Relaxed structures from a DFT study of interstitial F at the (112)[1-10] symmetric tilt grain boundary in θ-CuAl2

They can include metastable forms and reference structures, such as a clean host or a free molecule. Learned potentials proposed many of the starting structures, and made any amorphous part.

A slab (Al92Cu46F), relaxed in r2SCAN with the first 26 atoms held:
139
Lattice="8.4873 4.8752 0 0 9.7504 0 0 0 36.73" pbc="T T F"
Al 4.653 9.861 16.33
Cu 5.326 12.283 16.344
Cu 1.134 2.365 16.442
Cu 1.128 7.278 16.404
Cu 5.34 7.372 16.353
Al 7.498 8.501 16.944
Al 7.402 13.268 17.236
Al 3.289 3.054 17.622
Al 3.202 7.982 17.62
Al 0.022 5.878 18.091
Al 8.321 5.877 18.073
Cu 2.542 5.522 18.235
Cu 2.274 10.495 18.33
Al 5.314 6.227 18.544
Cu 5.461 8.673 18.502
Al 5.428 11.358 18.605
Al 1.071 3.484 19.176
Al 1.094 8.432 19.334
Cu 7.394 7.242 19.864
Cu 7.496 12.094 19.878
Cu 3.29 2.313 19.969
Cu 3.291 7.186 19.957
Al 6.75 4.679 20.083
Al 3.899 9.619 20.14
Al 6.899 9.654 20.135
Al 3.986 4.658 20.159
F 3.225 8.402 4.859
Al 3.203 8.24 6.511
Al 3.198 3.497 7.033
Cu 3.195 6.021 7.49
Al 7.561 6.229 7.535
Al 7.313 11.1 7.528
Al 1.081 4.943 7.613
Al 5.303 4.948 7.653
Cu 1.135 2.521 7.924
Cu 1.142 7.422 7.853
Cu 5.255 7.427 7.875
Cu 5.263 12.276 7.937
Al 1.729 9.912 7.964
Al 4.656 9.916 7.991
Al 7.375 8.639 8.619
Al 7.505 13.507 8.609
Al 3.204 2.382 9.474
Al 3.201 7.423 9.49
Cu 1.082 3.775 10.002
Cu 5.326 3.78 10.025
Al 0.326 6.211 10.023
Cu 1.065 8.617 10.047
Al 0.321 1.336 10.071
Al 6.074 6.228 10.052
Cu 5.328 8.628 10.079
Al 6.082 11.097 10.09
Al 3.202 5.013 10.652
Al 3.194 9.858 10.733
Al 7.443 8.572 11.452
Al 7.437 13.446 11.451
Al 1.839 2.51 12.102
Cu 1.081 4.941 12.093
Cu 5.312 4.955 12.123
Al 1.829 7.384 12.109
Al 4.553 7.398 12.135
Cu 1.066 9.821 12.127
Al 4.559 12.28 12.124
Cu 5.32 9.84 12.167
Al 7.439 6.223 12.755
Al 7.442 11.094 12.758
Al 3.196 4.866 13.522
Al 3.192 9.75 13.543
Cu 1.063 1.271 14.191
Al 0.258 3.645 14.151
Al 6.098 3.705 14.212
Cu 1.062 6.14 14.171
Cu 5.321 6.168 14.209
Al 0.266 8.526 14.176
Al 6.093 8.587 14.236
Cu 5.319 11.04 14.236
Al 3.188 2.529 14.861
Al 3.192 7.407 14.854
Al 7.437 5.952 15.546
Al 7.454 10.951 15.561
Al 1.782 4.773 16.07
Al 1.819 9.681 16.089
Al 4.598 4.946 16.239
Al 1.145 1.106 20.708
Al 1.186 5.894 20.693
Al 5.377 7.289 21.396
Al 5.403 12.125 21.385
Cu 7.51 6.038 22.041
Al 2.465 3.541 22.135
Cu 3.276 6.016 22.136
Al 2.489 8.416 22.136
Al 8.303 8.424 22.087
Cu 7.552 10.93 22.09
Al 8.313 13.327 22.068
Cu 3.271 10.902 22.158
Al 5.396 4.734 22.739
Al 5.398 9.608 22.739
Al 1.136 1.231 23.541
Al 1.154 6.108 23.551
Cu 7.525 4.835 24.132
Al 6.742 7.262 24.149
Cu 7.527 9.706 24.149
Al 6.742 12.141 24.15
Cu 3.245 4.811 24.215
Cu 3.245 9.69 24.221
Al 4.003 2.394 24.256
Al 4.003 7.267 24.25
Al 1.146 3.57 24.907
Al 1.148 8.45 24.906
Al 5.361 4.92 25.485
Al 5.36 9.794 25.485
Al 8.35 6.105 26.234
Cu 7.502 8.461 26.219
Al 8.347 10.981 26.243
Cu 7.505 13.34 26.21
Al 2.529 6.094 26.349
Cu 3.229 3.638 26.359
Cu 3.235 8.514 26.359
Al 2.533 10.968 26.354
Al 5.31 7.292 26.989
Al 5.309 12.174 26.989
Al 1.042 3.645 27.78
Al 6.478 5.004 27.846
Al 1.042 8.518 27.777
Al 6.466 9.878 27.848
Cu 7.358 7.357 28.541
Cu 7.358 12.228 28.537
Cu 3.26 2.389 28.593
Al 3.437 4.829 28.607
Cu 3.26 7.264 28.591
Al 3.431 9.702 28.617
Al 1.007 1.219 28.95
Al 1.01 6.096 28.952
Cu 5.365 3.726 29.605
Cu 5.363 8.602 29.612
Al 5.342 6.23 29.931
Al 5.338 11.106 29.937
Al 7.641 4.585 30.187
Al 7.636 9.477 30.189

A slab (Al92Cu46F), relaxed in r2SCAN with the first 26 atoms held:
139
Lattice="8.4873 4.8752 0 0 9.7504 0 0 0 36.73" pbc="T T F"
Al 4.653 9.861 16.33
Cu 5.326 12.283 16.344
Cu 1.134 2.365 16.442
Cu 1.128 7.278 16.404
Cu 5.34 7.372 16.353
Al 7.498 8.501 16.944
Al 7.402 13.268 17.236
Al 3.289 3.054 17.622
Al 3.202 7.982 17.62
Al 0.022 5.878 18.091
Al 8.321 5.877 18.073
Cu 2.542 5.522 18.235
Cu 2.274 10.495 18.33
Al 5.314 6.227 18.544
Cu 5.461 8.673 18.502
Al 5.428 11.358 18.605
Al 1.071 3.484 19.176
Al 1.094 8.432 19.334
Cu 7.394 7.242 19.864
Cu 7.496 12.094 19.878
Cu 3.29 2.313 19.969
Cu 3.291 7.186 19.957
Al 6.75 4.679 20.083
Al 3.899 9.619 20.14
Al 6.899 9.654 20.135
Al 3.986 4.658 20.159
Al 3.209 8.312 6.54
Al 3.203 3.479 6.977
Cu 3.201 6.041 7.181
Al 7.559 6.228 7.541
Al 7.326 11.1 7.541
Al 1.131 4.96 7.66
Al 5.262 4.967 7.692
Cu 1.136 7.434 7.792
Cu 5.273 7.441 7.806
Cu 1.14 2.536 7.919
Cu 5.267 12.292 7.931
Al 1.753 9.943 7.954
Al 4.644 9.947 7.977
Al 7.393 8.645 8.604
Al 7.493 13.518 8.595
Al 3.206 7.394 9.349
Al 3.207 2.397 9.47
Cu 1.096 3.787 10.005
Cu 5.314 3.794 10.026
Al 0.335 6.219 10.023
Al 6.067 6.236 10.046
Cu 1.07 8.614 10.01
Cu 5.328 8.624 10.042
Al 0.318 1.345 10.062
Al 6.086 11.107 10.082
Al 3.203 5.055 10.68
Al 3.197 9.831 10.711
Al 7.443 8.578 11.436
Al 7.44 13.452 11.435
Al 1.84 2.512 12.096
Cu 1.078 4.945 12.102
Cu 5.318 4.961 12.131
Al 1.845 7.388 12.087
Al 4.544 7.404 12.114
Cu 1.067 9.82 12.105
Cu 5.325 9.839 12.149
Al 4.56 12.283 12.12
Al 7.442 6.226 12.746
Al 7.442 11.098 12.753
Al 3.198 4.88 13.525
Al 3.193 9.727 13.518
Al 0.259 3.644 14.15
Cu 1.068 1.267 14.181
Al 6.098 3.704 14.21
Cu 1.061 6.144 14.174
Cu 5.326 6.172 14.213
Al 0.273 8.526 14.164
Al 6.089 8.586 14.228
Cu 5.317 11.036 14.231
Al 3.189 2.524 14.851
Al 3.193 7.405 14.864
Al 7.444 5.952 15.543
Al 7.454 10.953 15.559
Al 1.782 4.774 16.07
Al 1.816 9.681 16.085
Al 4.599 4.946 16.239
Al 1.144 1.105 20.705
Al 1.179 5.894 20.7
Al 5.381 7.301 21.393
Al 5.4 12.119 21.384
Cu 7.512 6.041 22.038
Al 2.466 3.537 22.122
Cu 3.278 6.022 22.122
Al 2.494 8.42 22.147
Al 8.291 8.428 22.101
Cu 7.541 10.923 22.107
Al 8.314 13.323 22.068
Cu 3.271 10.895 22.156
Al 5.4 4.74 22.721
Al 5.396 9.606 22.798
Al 1.144 1.215 23.537
Al 1.15 6.107 23.549
Cu 7.534 4.829 24.124
Al 4.026 2.39 24.234
Cu 3.24 4.814 24.186
Al 4.007 7.264 24.244
Al 6.749 7.26 24.176
Cu 3.286 9.695 24.238
Cu 7.503 9.704 24.191
Al 6.75 12.137 24.163
Al 1.121 3.571 24.823
Al 1.181 8.451 24.883
Al 5.369 4.867 25.454
Al 5.388 9.824 25.682
Al 8.385 6.102 26.206
Cu 7.567 13.323 26.198
Cu 3.264 3.632 26.307
Al 2.452 6.077 26.308
Cu 7.439 8.486 26.296
Al 8.213 10.937 26.318
Cu 3.261 8.506 26.369
Al 2.601 10.964 26.357
Al 5.338 7.222 26.903
Al 5.346 12.159 27.027
Al 1.104 3.528 27.508
Al 6.518 4.969 27.786
Al 1.048 8.54 27.773
Cu 3.271 7.219 28.52
Cu 7.413 7.194 28.526
Al 3.414 4.788 28.584
Al 3.346 9.681 28.646
Al 7.317 9.666 28.596
Cu 7.409 12.219 28.563
Cu 3.249 2.379 28.676
Al 1.091 6.103 28.95
Al 1.042 1.193 29.131
Cu 5.331 8.495 29.243
Cu 5.366 3.667 29.446
Al 5.348 6.172 29.847
Al 5.346 10.998 29.886
Al 1.149 3.674 30.16
Al 7.574 4.569 30.187
F 5.414 10.918 31.55

A slab (Al92Cu46F), relaxed in r2SCAN with the first 26 atoms held:
139
Lattice="8.4873 4.8752 0 0 9.7504 0 0 0 36.73" pbc="T T F"
Al 4.653 9.861 16.33
Cu 5.326 12.283 16.344
Cu 1.134 2.365 16.442
Cu 1.128 7.278 16.404
Cu 5.34 7.372 16.353
Al 7.498 8.501 16.944
Al 7.402 13.268 17.236
Al 3.289 3.054 17.622
Al 3.202 7.982 17.62
Al 0.022 5.878 18.091
Al 8.321 5.877 18.073
Cu 2.542 5.522 18.235
Cu 2.274 10.495 18.33
Al 5.314 6.227 18.544
Cu 5.461 8.673 18.502
Al 5.428 11.358 18.605
Al 1.071 3.484 19.176
Al 1.094 8.432 19.334
Cu 7.394 7.242 19.864
Cu 7.496 12.094 19.878
Cu 3.29 2.313 19.969
Cu 3.291 7.186 19.957
Al 6.75 4.679 20.083
Al 3.899 9.619 20.14
Al 6.899 9.654 20.135
Al 3.986 4.658 20.159
F 7.232 11.081 5.336
Al 3.203 8.307 6.565
Al 3.192 3.486 7.011
Al 7.276 11.151 7.001
Cu 3.2 6.034 7.203
Al 7.55 6.232 7.6
Al 1.103 4.987 7.674
Al 5.274 4.954 7.694
Cu 1.136 7.433 7.789
Cu 5.268 7.439 7.812
Cu 1.124 2.549 7.937
Al 1.74 9.951 7.957
Al 4.652 9.953 7.965
Cu 5.272 12.277 7.954
Al 7.354 8.769 8.521
Al 7.482 13.403 8.538
Al 3.199 7.392 9.363
Al 3.197 2.396 9.482
Cu 1.075 3.804 10.004
Cu 5.311 3.79 10.027
Al 0.318 6.222 10.032
Cu 1.053 8.613 9.997
Cu 5.327 8.633 10.034
Al 0.307 1.355 10.077
Al 6.065 6.24 10.053
Al 6.101 11.098 10.061
Al 3.196 5.05 10.688
Al 3.188 9.829 10.709
Al 7.435 8.597 11.418
Al 7.436 13.443 11.422
Al 1.838 2.515 12.096
Cu 1.076 4.942 12.115
Cu 5.319 4.957 12.129
Al 1.831 7.384 12.087
Al 4.539 7.405 12.109
Cu 1.059 9.816 12.1
Cu 5.316 9.84 12.15
Al 4.567 12.276 12.118
Al 7.439 6.231 12.746
Al 7.438 11.098 12.753
Al 3.197 4.882 13.526
Al 3.188 9.724 13.516
Cu 1.066 1.265 14.179
Al 0.256 3.643 14.154
Al 6.098 3.704 14.211
Cu 1.059 6.145 14.182
Cu 5.324 6.171 14.21
Al 0.271 8.527 14.164
Al 6.084 8.585 14.225
Cu 5.313 11.034 14.234
Al 3.189 2.523 14.85
Al 3.191 7.404 14.862
Al 7.442 5.952 15.542
Al 7.45 10.953 15.559
Al 1.781 4.774 16.073
Al 1.818 9.68 16.083
Al 4.6 4.947 16.241
Al 1.142 1.102 20.707
Al 1.184 5.897 20.693
Al 5.377 7.289 21.394
Al 5.402 12.126 21.386
Cu 7.508 6.039 22.043
Al 2.464 3.542 22.135
Cu 3.275 6.016 22.136
Al 2.486 8.416 22.135
Al 8.3 8.425 22.089
Cu 7.55 10.931 22.091
Al 8.311 13.327 22.07
Cu 3.27 10.902 22.158
Al 5.394 4.734 22.74
Al 5.397 9.607 22.74
Al 1.134 1.23 23.541
Al 1.153 6.11 23.551
Cu 7.522 4.836 24.133
Cu 3.243 4.812 24.215
Al 6.739 7.263 24.15
Cu 3.243 9.691 24.221
Cu 7.525 9.707 24.151
Al 6.741 12.142 24.152
Al 4.001 2.395 24.256
Al 4 7.268 24.251
Al 1.144 3.571 24.908
Al 1.145 8.451 24.908
Al 5.358 4.921 25.488
Al 5.358 9.794 25.486
Al 8.348 6.107 26.235
Cu 7.5 8.462 26.219
Al 8.345 10.982 26.244
Cu 7.502 13.341 26.211
Cu 3.227 3.639 26.359
Al 2.527 6.096 26.35
Cu 3.232 8.515 26.36
Al 2.53 10.969 26.355
Al 5.307 7.293 26.992
Al 5.308 12.174 26.99
Al 1.04 3.645 27.782
Al 6.478 5.005 27.849
Al 1.039 8.52 27.779
Al 6.467 9.879 27.85
Cu 7.355 7.358 28.541
Cu 7.355 12.23 28.537
Cu 3.258 2.39 28.595
Al 3.436 4.83 28.607
Cu 3.256 7.265 28.592
Al 3.428 9.703 28.619
Al 1.004 1.22 28.954
Al 1.007 6.096 28.954
Cu 5.364 3.727 29.608
Cu 5.361 8.603 29.613
Al 5.34 6.232 29.932
Al 5.336 11.107 29.939
Al 7.64 4.584 30.191
Al 7.633 9.477 30.194

A slab (Al92Cu46F), relaxed in r2SCAN with the first 26 atoms held:
139
Lattice="8.4873 4.8752 0 0 9.7504 0 0 0 36.73" pbc="T T F"
Al 4.653 9.861 16.33
Cu 5.326 12.283 16.344
Cu 1.134 2.365 16.442
Cu 1.128 7.278 16.404
Cu 5.34 7.372 16.353
Al 7.498 8.501 16.944
Al 7.402 13.268 17.236
Al 3.289 3.054 17.622
Al 3.202 7.982 17.62
Al 0.022 5.878 18.091
Al 8.321 5.877 18.073
Cu 2.542 5.522 18.235
Cu 2.274 10.495 18.33
Al 5.314 6.227 18.544
Cu 5.461 8.673 18.502
Al 5.428 11.358 18.605
Al 1.071 3.484 19.176
Al 1.094 8.432 19.334
Cu 7.394 7.242 19.864
Cu 7.496 12.094 19.878
Cu 3.29 2.313 19.969
Cu 3.291 7.186 19.957
Al 6.75 4.679 20.083
Al 3.899 9.619 20.14
Al 6.899 9.654 20.135
Al 3.986 4.658 20.159
Al 3.203 8.315 6.541
Al 3.197 3.481 6.974
Cu 3.196 6.043 7.177
Al 7.552 6.231 7.543
Al 7.32 11.102 7.538
Al 1.125 4.962 7.656
Al 5.255 4.969 7.694
Cu 1.131 7.435 7.791
Cu 5.267 7.443 7.807
Cu 1.135 2.539 7.918
Cu 5.261 12.294 7.932
Al 1.747 9.945 7.952
Al 4.637 9.95 7.977
Al 7.389 8.649 8.604
Al 7.489 13.518 8.594
Al 3.202 7.393 9.348
Al 3.202 2.401 9.469
Cu 1.093 3.79 10.002
Cu 5.312 3.795 10.026
Al 0.332 6.221 10.021
Al 6.063 6.238 10.047
Cu 1.067 8.616 10.008
Cu 5.324 8.626 10.041
Al 0.315 1.348 10.061
Al 6.083 11.109 10.081
Al 3.2 5.057 10.682
Al 3.193 9.832 10.709
Al 7.44 8.579 11.435
Al 7.438 13.452 11.435
Al 1.837 2.514 12.095
Cu 1.074 4.947 12.101
Cu 5.317 4.962 12.132
Al 1.841 7.389 12.087
Al 4.54 7.404 12.114
Cu 1.064 9.822 12.104
Cu 5.32 9.841 12.146
Al 4.558 12.284 12.121
Al 7.439 6.228 12.747
Al 7.44 11.1 12.752
Al 3.195 4.883 13.523
Al 3.19 9.727 13.518
Al 0.255 3.645 14.147
Cu 1.066 1.269 14.181
Al 6.098 3.705 14.211
Cu 1.058 6.145 14.175
Cu 5.324 6.172 14.214
Al 0.271 8.527 14.162
Al 6.084 8.586 14.226
Cu 5.315 11.037 14.229
Al 3.188 2.526 14.851
Al 3.192 7.406 14.861
Al 7.442 5.949 15.543
Al 7.451 10.948 15.56
Al 1.779 4.774 16.07
Al 1.817 9.681 16.084
Al 4.599 4.947 16.242
Al 1.146 1.105 20.703
Al 1.19 5.898 20.7
Al 5.377 7.294 21.389
Al 5.403 12.129 21.386
Cu 7.501 6.04 22.032
Al 2.48 3.546 22.142
Cu 3.289 6.016 22.142
Al 8.31 8.431 22.084
Cu 7.548 10.934 22.093
Al 8.315 13.327 22.076
Al 2.501 8.413 22.154
Cu 3.281 10.894 22.157
Al 5.388 9.615 22.749
Al 5.404 4.734 22.767
Al 1.131 1.25 23.483
Al 1.166 6.093 23.544
Cu 7.541 4.827 24.135
Al 6.718 7.296 24.105
Al 3.997 2.4 24.244
Cu 3.278 4.818 24.235
Cu 7.528 9.72 24.151
Al 6.751 12.147 24.178
Al 3.989 7.261 24.286
Cu 3.235 9.688 24.258
Al 1.161 3.614 24.878
Al 1.165 8.381 24.913
Al 5.398 9.764 25.5
Al 5.381 4.875 25.57
Al 7.955 6.129 26.181
Cu 7.536 8.492 26.24
Al 8.367 10.956 26.295
Cu 7.55 13.317 26.257
Cu 3.229 3.619 26.394
Al 2.561 6.06 26.405
Cu 3.248 8.466 26.43
Al 2.976 10.925 26.443
F 1.182 1.116 26.62
Al 5.329 7.242 27.07
Al 5.368 12.212 27.087
Al 1.035 3.651 27.901
Al 1.036 8.357 27.919
Al 6.46 9.848 27.895
Al 6.628 4.911 28.022
Al 3.459 4.769 28.643
Cu 7.376 7.335 28.584
Cu 3.239 2.338 28.7
Cu 3.276 7.192 28.681
Cu 7.362 12.143 28.671
Al 3.307 9.637 28.787
Al 1.026 6.014 29.119
Al 0.927 1.192 29.347
Cu 5.334 8.546 29.621
Cu 5.362 3.667 29.681
Al 5.346 6.176 29.996
Al 5.312 11.042 30.001
Al 7.591 9.427 30.265
Al 7.607 4.446 30.452
